Relaxed crystal structures

Li5Fe3(PO4)4 (P21/c), relaxed in r2SCAN+U:
{"group": "P2_1/c", "cell": {"a": 11.984, "b": 4.665, "c": 10.357, "beta": 91.81}, "sites": [["Fe", "2a", 0, 0, 0], ["Li", "4e", 0.2583, -0.0042, 0.0016], ["Li", "2b", 0.5, 0, 0], ["Li", "4e", 0.142, 0.4894, 0.2084], ["Fe", "4e", 0.6279, 0.4796, 0.2209], ["P", "4e", 0.1192, 0.9158, 0.4032], ["P", "4e", 0.6235, 0.9174, 0.4076], ["O", "4e", 0.1275, 0.7284, 0.0408], ["O", "4e", 0.6272, 0.7107, 0.0454], ["O", "4e", 0.1148, 0.2434, 0.4123], ["O", "4e", 0.6243, 0.2447, 0.4079], ["O", "4e", 0.277, 0.2853, 0.1631], ["O", "4e", 0.7835, 0.3045, 0.1736], ["O", "4e", 0.9915, 0.2805, 0.1512], ["O", "4e", 0.4823, 0.2886, 0.1617]]}

LiFe2(PO4)3 (R-3), relaxed in r2SCAN+U:
{"group": "R-3", "cell": {"a": 8.445, "c": 20.91}, "sites": [["Li", "3a", 0, 0, 0], ["Li", "3b", 0, 0, 0.5], ["Fe", "6c", 0, 0, 0.1409], ["Fe", "6c", 0, 0, 0.3566], ["P", "18f", 0.0006, 0.2913, 0.2509], ["O", "18f", 0.0024, 0.1962, 0.1897], ["O", "18f", 0.0041, 0.8229, 0.0784], ["O", "18f", 0.0376, 0.8298, 0.6893], ["O", "18f", 0.0562, 0.857, 0.4169]]}

Li9MnFe6(PO4)8 (Pm), relaxed in r2SCAN+U:
{"group": "Pm", "cell": {"a": 10.284, "b": 5.983, "c": 9.398, "beta": 90.32}, "sites": [["Li", "1a", 0.2186, 0, 0.2359], ["Fe", "1a", 0.2358, 0, 0.7368], ["Fe", "1a", 0.7334, 0, 0.0118], ["Fe", "1a", 0.7279, 0, 0.5095], ["Fe", "1b", 0.7932, 0.5, 0.2642], ["Fe", "1b", 0.793, 0.5, 0.7618], ["Fe", "1b", 0.2901, 0.5, 0.4869], ["Mn", "1b", 0.2937, 0.5, 0.9909], ["Li", "2c", 0.0163, 0.242, 0.0083], ["Li", "2c", 0.0115, 0.2436, 0.4954], ["Li", "2c", 0.5068, 0.2412, 0.2402], ["Li", "2c", 0.5147, 0.246, 0.751], ["P", "1a", 0.4143, 0, 0.4579], ["P", "1a", 0.4233, 0, 0.9552], ["P", "1a", 0.919, 0, 0.2921], ["P", "1a", 0.9202, 0, 0.7888], ["P", "1b", 0.6094, 0.5, 0.0397], ["P", "1b", 0.6011, 0.5, 0.5371], ["P", "1b", 0.1116, 0.5, 0.2067], ["P", "1b", 0.1056, 0.5, 0.7049], ["O", "1a", 0.0554, 0, 0.3564], ["O", "1a", 0.0593, 0, 0.8508], ["O", "1a", 0.5505, 0, 0.3908], ["O", "1a", 0.5614, 0, 0.8898], ["O", "1a", 0.424, 0, 0.1158], ["O", "1a", 0.4179, 0, 0.6201], ["O", "1a", 0.917, 0, 0.1296], ["O", "1a", 0.9172, 0, 0.6266], ["O", "1b", 0.9692, 0.5, 0.1541], ["O", "1b", 0.9691, 0.5, 0.6386], ["O", "1b", 0.4722, 0.5, 0.104], ["O", "1b", 0.4596, 0.5, 0.5972], ["O", "1b", 0.6032, 0.5, 0.376], ["O", "1b", 0.6086, 0.5, 0.8772], ["O", "1b", 0.1214, 0.5, 0.3721], ["O", "1b", 0.1072, 0.5, 0.8653], ["O", "2c", 0.1772, 0.2932, 0.1413], ["O", "2c", 0.1822, 0.3003, 0.6361], ["O", "2c", 0.3431, 0.2105, 0.3977], ["O", "2c", 0.3524, 0.2037, 0.8858], ["O", "2c", 0.845, 0.2037, 0.3581], ["O", "2c", 0.8494, 0.205, 0.8546], ["O", "2c", 0.6812, 0.2956, 0.1051], ["O", "2c", 0.6704, 0.2957, 0.6062]]}

MnFe6(PO4)8 (Pm), relaxed in r2SCAN+U:
{"group": "Pm", "cell": {"a": 19.531, "b": 5.784, "c": 4.782, "beta": 89.55}, "sites": [["Fe", "1a", 0.6129, 0, 0.4563], ["Fe", "1a", 0.3612, 0, 0.0626], ["Fe", "1a", 0.864, 0, 0.046], ["Fe", "1b", 0.3847, 0.5, 0.5593], ["Fe", "1b", 0.8929, 0.5, 0.5402], ["Fe", "1b", 0.6377, 0.5, 0.9566], ["Mn", "1b", 0.1383, 0.5, 0.946], ["P", "1a", 0.2015, 0, 0.8814], ["P", "1a", 0.7045, 0, 0.9008], ["P", "1a", 0.4526, 0, 0.6118], ["P", "1a", 0.9553, 0, 0.5959], ["P", "1b", 0.2929, 0.5, 0.1158], ["P", "1b", 0.7996, 0.5, 0.0965], ["P", "1b", 0.0551, 0.5, 0.3687], ["P", "1b", 0.5463, 0.5, 0.4053], ["O", "1a", 0.0333, 0, 0.6236], ["O", "1a", 0.529, 0, 0.6699], ["O", "1a", 0.2801, 0, 0.8415], ["O", "1a", 0.7808, 0, 0.8364], ["O", "1a", 0.2021, 0, 0.2096], ["O", "1a", 0.6924, 0, 0.213], ["O", "1a", 0.4402, 0, 0.3001], ["O", "1a", 0.9441, 0, 0.2832], ["O", "1b", 0.4706, 0.5, 0.3462], ["O", "1b", 0.9766, 0.5, 0.3369], ["O", "1b", 0.2168, 0.5, 0.1812], ["O", "1b", 0.7238, 0.5, 0.1602], ["O", "1b", 0.307, 0.5, 0.8047], ["O", "1b", 0.8133, 0.5, 0.7854], ["O", "1b", 0.0666, 0.5, 0.6832], ["O", "1b", 0.5596, 0.5, 0.7165], ["O", "2c", 0.0886, 0.2999, 0.198], ["O", "2c", 0.5846, 0.2945, 0.2561], ["O", "2c", 0.1708, 0.221, 0.7617], ["O", "2c", 0.6674, 0.2059, 0.7535], ["O", "2c", 0.4156, 0.2066, 0.7605], ["O", "2c", 0.9189, 0.2046, 0.748], ["O", "2c", 0.3312, 0.2947, 0.2636], ["O", "2c", 0.8373, 0.294, 0.2454]]}

Li9Fe6V(PO4)8 (Pm), relaxed in r2SCAN+U:
{"group": "Pm", "cell": {"a": 20.55, "b": 5.97, "c": 4.684, "beta": 89.87}, "sites": [["Li", "1a", 0.105, 0, 0.4717], ["Fe", "1a", 0.6053, 0, 0.4664], ["Fe", "1a", 0.3533, 0, 0.0218], ["Fe", "1a", 0.8573, 0, 0.0156], ["Fe", "1b", 0.3846, 0.5, 0.5229], ["Fe", "1b", 0.8882, 0.5, 0.5195], ["Fe", "1b", 0.6366, 0.5, 0.9665], ["V", "1b", 0.1354, 0.5, 0.9752], ["Li", "2c", -0.0009, 0.2392, -0.0071], ["Li", "2c", 0.4953, 0.2501, -0.006], ["Li", "2c", 0.2428, 0.2409, 0.4924], ["Li", "2c", 0.7472, 0.2499, 0.4919], ["P", "1a", 0.1978, 0, 0.9263], ["P", "1a", 0.6995, 0, 0.9095], ["P", "1a", 0.4476, 0, 0.5776], ["P", "1a", 0.9522, 0, 0.5715], ["P", "1b", 0.2903, 0.5, 0.0788], ["P", "1b", 0.7938, 0.5, 0.0743], ["P", "1b", 0.047, 0.5, 0.4017], ["P", "1b", 0.5417, 0.5, 0.4111], ["O", "1a", 0.021, 0, 0.6933], ["O", "1a", 0.5167, 0, 0.7039], ["O", "1a", 0.2657, 0, 0.7839], ["O", "1a", 0.7686, 0, 0.7814], ["O", "1a", 0.1994, 0, 0.2484], ["O", "1a", 0.6987, 0, 0.2345], ["O", "1a", 0.4467, 0, 0.2526], ["O", "1a", 0.9505, 0, 0.2454], ["O", "1b", 0.4726, 0.5, 0.2848], ["O", "1b", 0.9773, 0.5, 0.287], ["O", "1b", 0.2205, 0.5, 0.2062], ["O", "1b", 0.7246, 0.5, 0.2023], ["O", "1b", 0.2904, 0.5, 0.7544], ["O", "1b", 0.7943, 0.5, 0.7491], ["O", "1b", 0.0502, 0.5, 0.7274], ["O", "1b", 0.5424, 0.5, 0.7362], ["O", "2c", 0.0837, 0.3005, 0.2593], ["O", "2c", 0.5775, 0.2952, 0.2774], ["O", "2c", 0.1623, 0.2105, 0.8004], ["O", "2c", 0.6635, 0.2046, 0.7768], ["O", "2c", 0.4117, 0.2047, 0.7114], ["O", "2c", 0.9156, 0.2046, 0.7048], ["O", "2c", 0.3256, 0.2955, 0.2129], ["O", "2c", 0.8296, 0.2952, 0.2068]]}

Li9Fe6Cr(PO4)8 (Pm), relaxed in r2SCAN+U:
{"group": "Pm", "cell": {"a": 20.488, "b": 5.964, "c": 4.68, "beta": 90.02}, "sites": [["Li", "1a", 0.105, 0, 0.4717], ["Fe", "1a", 0.6019, 0, 0.4662], ["Fe", "1a", 0.3491, 0, 0.0199], ["Fe", "1a", 0.8549, 0, 0.0173], ["Fe", "1b", 0.3803, 0.5, 0.5199], ["Fe", "1b", 0.886, 0.5, 0.5226], ["Fe", "1b", 0.6333, 0.5, 0.9667], ["Cr", "1b", 0.1319, 0.5, 0.9805], ["Li", "2c", -0.0025, 0.2362, -0.0017], ["Li", "2c", 0.4913, 0.2502, -0.0076], ["Li", "2c", 0.2379, 0.2404, 0.4897], ["Li", "2c", 0.7442, 0.2498, 0.4928], ["P", "1a", 0.1947, 0, 0.9162], ["P", "1a", 0.6967, 0, 0.9101], ["P", "1a", 0.4439, 0, 0.5763], ["P", "1a", 0.9504, 0, 0.5745], ["P", "1b", 0.2856, 0.5, 0.073], ["P", "1b", 0.7913, 0.5, 0.076], ["P", "1b", 0.0465, 0.5, 0.4033], ["P", "1b", 0.5382, 0.5, 0.4101], ["O", "1a", 0.0195, 0, 0.696], ["O", "1a", 0.5133, 0, 0.7028], ["O", "1a", 0.2634, 0, 0.7779], ["O", "1a", 0.766, 0, 0.7827], ["O", "1a", 0.196, 0, 0.2389], ["O", "1a", 0.6959, 0, 0.2354], ["O", "1a", 0.4428, 0, 0.2509], ["O", "1a", 0.9486, 0, 0.2481], ["O", "1b", 0.4688, 0.5, 0.2831], ["O", "1b", 0.9761, 0.5, 0.2944], ["O", "1b", 0.2149, 0.5, 0.1983], ["O", "1b", 0.7219, 0.5, 0.2031], ["O", "1b", 0.2863, 0.5, 0.7492], ["O", "1b", 0.7919, 0.5, 0.7506], ["O", "1b", 0.0505, 0.5, 0.7305], ["O", "1b", 0.5391, 0.5, 0.7354], ["O", "2c", 0.0824, 0.2997, 0.2572], ["O", "2c", 0.5742, 0.2951, 0.2765], ["O", "2c", 0.1604, 0.2118, 0.7865], ["O", "2c", 0.6606, 0.2049, 0.7768], ["O", "2c", 0.408, 0.2052, 0.7098], ["O", "2c", 0.9138, 0.2047, 0.708], ["O", "2c", 0.3205, 0.2958, 0.2104], ["O", "2c", 0.8274, 0.2951, 0.209]]}

MnFe6(PO4)8 (P1), relaxed in r2SCAN+U:
{"group": "P1", "cell": {"a": 9.798, "b": 11.597, "c": 4.783, "alpha": 90.31, "beta": 89.41, "gamma": 89.33}, "sites": [["Fe", "1a", 0.2258, 0.628, 0.4563], ["Fe", "1a", 0.7173, 0.1186, 0.0557], ["Fe", "1a", 0.7228, 0.6215, 0.0562], ["Fe", "1a", 0.7741, 0.3737, 0.5538], ["Fe", "1a", 0.7706, 0.8672, 0.5507], ["Fe", "1a", 0.2677, 0.8836, 0.9506], ["Mn", "1a", 0.2752, 0.3722, 0.9662], ["P", "1a", 0.4003, 0.1294, 0.8882], ["P", "1a", 0.4061, 0.6178, 0.9074], ["P", "1a", 0.8978, 0.1204, 0.6014], ["P", "1a", 0.9056, 0.6187, 0.6074], ["P", "1a", 0.5892, 0.3716, 0.1109], ["P", "1a", 0.5862, 0.8715, 0.1068], ["P", "1a", 0.1035, 0.3699, 0.3992], ["P", "1a", 0.0906, 0.8713, 0.3921], ["O", "1a", 0.054, 0.122, 0.6321], ["O", "1a", 0.0564, 0.6161, 0.6668], ["O", "1a", 0.5558, 0.1248, 0.8361], ["O", "1a", 0.558, 0.619, 0.841], ["O", "1a", 0.4042, 0.129, 0.2156], ["O", "1a", 0.3847, 0.6203, 0.2208], ["O", "1a", 0.8767, 0.119, 0.2889], ["O", "1a", 0.8787, 0.6179, 0.2967], ["O", "1a", 0.9501, 0.3671, 0.3575], ["O", "1a", 0.9365, 0.8693, 0.3441], ["O", "1a", 0.437, 0.3778, 0.1823], ["O", "1a", 0.4357, 0.8685, 0.169], ["O", "1a", 0.6155, 0.3713, 0.7994], ["O", "1a", 0.6146, 0.8716, 0.7954], ["O", "1a", 0.1277, 0.3711, 0.7143], ["O", "1a", 0.1167, 0.8702, 0.7032], ["O", "1a", 0.1805, 0.2763, 0.2213], ["O", "1a", 0.1716, 0.4761, 0.2476], ["O", "1a", 0.162, 0.7635, 0.249], ["O", "1a", 0.1585, 0.9695, 0.2309], ["O", "1a", 0.6627, 0.2672, 0.2567], ["O", "1a", 0.6666, 0.4722, 0.2597], ["O", "1a", 0.6647, 0.7696, 0.254], ["O", "1a", 0.6601, 0.9753, 0.2537], ["O", "1a", 0.3289, 0.0262, 0.7703], ["O", "1a", 0.342, 0.2437, 0.7725], ["O", "1a", 0.3357, 0.5106, 0.7676], ["O", "1a", 0.3287, 0.7178, 0.7577], ["O", "1a", 0.8256, 0.0191, 0.7525], ["O", "1a", 0.8284, 0.2241, 0.7557], ["O", "1a", 0.8307, 0.5165, 0.7571], ["O", "1a", 0.8294, 0.7217, 0.7572]]}

Li10MnFe6(AsO4)(PO4)7 (P1), relaxed in r2SCAN+U:
{"group": "P1", "cell": {"a": 20.774, "b": 6.044, "c": 4.736, "alpha": 89.85, "beta": 89.72, "gamma": 89.13}, "sites": [["Li", "1a", 0.1, 0.95, 0.51], ["Li", "1a", 0.1777, 0.2812, 0.4058], ["Li", "1a", 0.0049, 0.2222, 0.0207], ["Li", "1a", 0.0001, 0.7347, 0.0278], ["Li", "1a", 0.5099, 0.2548, 0.0315], ["Li", "1a", 0.511, 0.7541, 0.0302], ["Li", "1a", 0.2869, 0.2516, 0.5796], ["Li", "1a", 0.2551, 0.7629, 0.5084], ["Li", "1a", 0.7574, 0.2416, 0.5281], ["Li", "1a", 0.7574, 0.7407, 0.5281], ["Fe", "1a", 0.6176, -0.0012, 0.4996], ["Fe", "1a", 0.3702, -0.0026, 0.0665], ["Fe", "1a", 0.864, -0.0144, 0.0541], ["Fe", "1a", 0.4024, 0.5122, 0.5659], ["Fe", "1a", 0.8956, 0.4824, 0.5523], ["Fe", "1a", 0.6486, 0.4967, 0.999], ["Mn", "1a", 0.1388, 0.531, 0.9723], ["As", "1a", 0.213, 0.0142, 0.9314], ["P", "1a", 0.7091, -0.0064, 0.9443], ["P", "1a", 0.4625, 0.0069, 0.6178], ["P", "1a", 0.956, -0.02, 0.6077], ["P", "1a", 0.307, 0.5013, 0.1244], ["P", "1a", 0.8022, 0.4888, 0.1089], ["P", "1a", 0.0499, 0.4774, 0.4302], ["P", "1a", 0.5554, 0.5019, 0.4471], ["O", "1a", 0.0234, -0.0199, 0.7353], ["O", "1a", 0.5309, 0.0055, 0.7418], ["O", "1a", 0.2893, -0.0098, 0.8004], ["O", "1a", 0.7773, -0.0104, 0.8159], ["O", "1a", 0.2122, 1.0112, 0.2828], ["O", "1a", 0.7087, -0.0066, 0.2664], ["O", "1a", 0.4614, 0.0036, 0.2959], ["O", "1a", 0.9553, -0.0218, 0.285], ["O", "1a", 0.4869, 0.5041, 0.3216], ["O", "1a", 0.9816, 0.4688, 0.3064], ["O", "1a", 0.2376, 0.5045, 0.2437], ["O", "1a", 0.7337, 0.493, 0.2375], ["O", "1a", 0.3109, 0.5012, 0.8035], ["O", "1a", 0.8023, 0.4891, 0.7868], ["O", "1a", 0.0495, 0.4838, 0.7534], ["O", "1a", 0.5556, 0.5021, 0.7692], ["O", "1a", 0.0897, 0.278, 0.3115], ["O", "1a", 0.0828, 0.6841, 0.3], ["O", "1a", 0.5907, 0.2974, 0.3154], ["O", "1a", 0.5903, 0.7039, 0.3148], ["O", "1a", 0.1848, 0.2555, 0.7927], ["O", "1a", 0.1719, 0.8091, 0.7756], ["O", "1a", 0.6736, 0.1986, 0.814], ["O", "1a", 0.6733, 0.7932, 0.8144], ["O", "1a", 0.4265, 0.2109, 0.7473], ["O", "1a", 0.4277, 0.805, 0.753], ["O", "1a", 0.9189, 0.1833, 0.7357], ["O", "1a", 0.9203, 0.7772, 0.7374], ["O", "1a", 0.3426, 0.2961, 0.2546], ["O", "1a", 0.3417, 0.7028, 0.2568], ["O", "1a", 0.8372, 0.2835, 0.2396], ["O", "1a", 0.8376, 0.6895, 0.2392]]}

Li5Fe4SiO4(PO4)3 (P1), relaxed in r2SCAN+U:
{"group": "P1", "cell": {"a": 6.05, "b": 11.154, "c": 4.992, "alpha": 90.09, "beta": 91.54, "gamma": 89.49}, "sites": [["Si", "1a", -0.0023, 0.4119, -0.0029], ["P", "1a", -0.0001, 0.9152, -0.0023], ["P", "1a", 0.5064, 0.0869, 0.501], ["P", "1a", 0.4908, 0.5841, 0.5111], ["Fe", "1a", 0.244, 0.1674, 0.9805], ["Fe", "1a", 0.2188, 0.6667, 0.9879], ["Fe", "1a", 0.7578, 0.3311, 0.5041], ["Fe", "1a", 0.7335, 0.8293, 0.474], ["Li", "1a", 0.5036, 0.4277, 0.9972], ["Li", "1a", 0.4973, 0.9247, 0.9843], ["Li", "1a", 0.0001, 0.0706, 0.4918], ["Li", "1a", -0.0109, 0.5707, 0.4951], ["Li", "1a", 0.2594, 0.3449, 0.5033], ["O", "1a", 0.2202, 0.3373, 0.8973], ["O", "1a", 0.7699, 0.3477, 0.898], ["O", "1a", 0.0113, 0.5457, 0.877], ["O", "1a", 0.005, 0.4103, 0.3261], ["O", "1a", 0.2101, 0.8419, 0.9334], ["O", "1a", 0.7889, 0.8563, 0.8783], ["O", "1a", 0.0244, 0.0418, 0.8803], ["O", "1a", -0.0235, 0.922, 0.3043], ["O", "1a", 0.2961, 0.1584, 0.3968], ["O", "1a", 0.7168, 0.1563, 0.4347], ["O", "1a", 0.5136, 0.9621, 0.3694], ["O", "1a", 0.4866, 0.0747, 0.8055], ["O", "1a", 0.2777, 0.6426, 0.3939], ["O", "1a", 0.6976, 0.6547, 0.4281], ["O", "1a", 0.5087, 0.4531, 0.4], ["O", "1a", 0.4791, 0.5798, 0.8168]]}

Li10Fe6V(PO4)8 (P1), relaxed in r2SCAN+U:
{"group": "P1", "cell": {"a": 20.636, "b": 6.035, "c": 4.713, "alpha": 89.82, "beta": 89.53, "gamma": 89.46}, "sites": [["Li", "1a", 0.103, 0.95, 0.51], ["Li", "1a", 0.1776, 0.2683, 0.3953], ["Li", "1a", 0.0056, 0.2345, 0.0124], ["Li", "1a", 0.0035, 0.7521, 0.014], ["Li", "1a", 0.5062, 0.2594, 0.0274], ["Li", "1a", 0.5073, 0.759, 0.0259], ["Li", "1a", 0.2841, 0.2464, 0.5931], ["Li", "1a", 0.2467, 0.7701, 0.4897], ["Li", "1a", 0.7562, 0.2511, 0.52], ["Li", "1a", 0.7561, 0.7503, 0.5198], ["Fe", "1a", 0.6149, 1.0056, 0.4942], ["Fe", "1a", 0.3646, 0.9969, 0.0641], ["Fe", "1a", 0.8638, 0.9971, 0.0437], ["Fe", "1a", 0.3981, 0.5152, 0.5625], ["Fe", "1a", 0.8955, 0.4953, 0.5426], ["Fe", "1a", 0.6463, 0.5042, 0.9931], ["V", "1a", 0.141, 0.518, 0.9761], ["P", "1a", 0.2104, 0.0061, 0.9132], ["P", "1a", 0.7074, 1.0022, 0.9372], ["P", "1a", 0.4583, 0.0108, 0.6145], ["P", "1a", 0.9566, 0.9944, 0.5955], ["P", "1a", 0.3017, 0.4998, 0.1212], ["P", "1a", 0.8011, 0.4993, 0.1001], ["P", "1a", 0.0516, 0.4958, 0.416], ["P", "1a", 0.5521, 0.5076, 0.4422], ["O", "1a", 0.0246, 0.9964, 0.7209], ["O", "1a", 0.5272, 0.0112, 0.737], ["O", "1a", 0.2817, 0.9846, 0.8044], ["O", "1a", 0.776, 0.9995, 0.8076], ["O", "1a", 0.2074, 0.005, 0.2355], ["O", "1a", 0.7068, 1.002, 0.2607], ["O", "1a", 0.4569, 0.007, 0.2912], ["O", "1a", 0.9557, 0.993, 0.2714], ["O", "1a", 0.4831, 0.5081, 0.3173], ["O", "1a", 0.9824, 0.4824, 0.2991], ["O", "1a", 0.2309, 0.5049, 0.232], ["O", "1a", 0.7322, 0.5022, 0.2299], ["O", "1a", 0.3071, 0.4991, 0.7999], ["O", "1a", 0.8013, 0.4997, 0.7766], ["O", "1a", 0.0531, 0.4986, 0.7402], ["O", "1a", 0.5522, 0.5078, 0.7657], ["O", "1a", 0.0915, 0.2985, 0.2863], ["O", "1a", 0.0835, 0.7028, 0.2789], ["O", "1a", 0.5877, 0.3036, 0.3095], ["O", "1a", 0.5871, 0.7106, 0.3088], ["O", "1a", 0.185, 0.227, 0.7831], ["O", "1a", 0.1732, 0.8141, 0.7755], ["O", "1a", 0.6715, 0.2067, 0.8068], ["O", "1a", 0.6712, 0.801, 0.8074], ["O", "1a", 0.4218, 0.2141, 0.7448], ["O", "1a", 0.4233, 0.8081, 0.7517], ["O", "1a", 0.9191, 0.1966, 0.7258], ["O", "1a", 0.9209, 0.7903, 0.7266], ["O", "1a", 0.336, 0.2938, 0.2552], ["O", "1a", 0.3364, 0.7011, 0.2566], ["O", "1a", 0.8363, 0.2943, 0.2308], ["O", "1a", 0.8367, 0.7009, 0.2304]]}

Li9Fe6V(PO4)8 (Pm), relaxed in HSE06:
{"group": "Pm", "cell": {"a": 20.602, "b": 5.965, "c": 4.686, "beta": 89.9}, "sites": [["Li", "1a", 0.105, 0, 0.4717], ["Fe", "1a", 0.6054, 0, 0.4693], ["Fe", "1a", 0.3536, 0, 0.0179], ["Fe", "1a", 0.8574, 0, 0.013], ["Fe", "1b", 0.3856, 0.5, 0.5189], ["Fe", "1b", 0.8891, 0.5, 0.5167], ["Fe", "1b", 0.6375, 0.5, 0.9696], ["V", "1b", 0.1364, 0.5, 0.9766], ["Li", "2c", -0.0002, 0.2377, -0.0058], ["Li", "2c", 0.4959, 0.2502, -0.0066], ["Li", "2c", 0.2438, 0.2397, 0.4906], ["Li", "2c", 0.7477, 0.2499, 0.492], ["P", "1a", 0.1983, 0, 0.9266], ["P", "1a", 0.6994, 0, 0.9112], ["P", "1a", 0.4476, 0, 0.5754], ["P", "1a", 0.952, 0, 0.5705], ["P", "1b", 0.2913, 0.5, 0.076], ["P", "1b", 0.7948, 0.5, 0.0727], ["P", "1b", 0.0483, 0.5, 0.4015], ["P", "1b", 0.5428, 0.5, 0.4125], ["O", "1a", 0.0205, 0, 0.6925], ["O", "1a", 0.5165, 0, 0.701], ["O", "1a", 0.2659, 0, 0.7843], ["O", "1a", 0.7682, 0, 0.7841], ["O", "1a", 0.2003, 0, 0.248], ["O", "1a", 0.6986, 0, 0.2356], ["O", "1a", 0.4467, 0, 0.2511], ["O", "1a", 0.9505, 0, 0.2452], ["O", "1b", 0.4739, 0.5, 0.2869], ["O", "1b", 0.9786, 0.5, 0.2902], ["O", "1b", 0.2217, 0.5, 0.2017], ["O", "1b", 0.7259, 0.5, 0.1997], ["O", "1b", 0.2917, 0.5, 0.7524], ["O", "1b", 0.7953, 0.5, 0.7483], ["O", "1b", 0.0523, 0.5, 0.7263], ["O", "1b", 0.5435, 0.5, 0.7368], ["O", "2c", 0.0845, 0.3012, 0.2579], ["O", "2c", 0.5784, 0.2953, 0.2795], ["O", "2c", 0.1631, 0.2107, 0.8027], ["O", "2c", 0.6636, 0.2045, 0.7792], ["O", "2c", 0.4119, 0.2046, 0.7084], ["O", "2c", 0.9156, 0.2044, 0.7026], ["O", "2c", 0.3263, 0.2957, 0.2098], ["O", "2c", 0.8304, 0.2953, 0.2045]]}
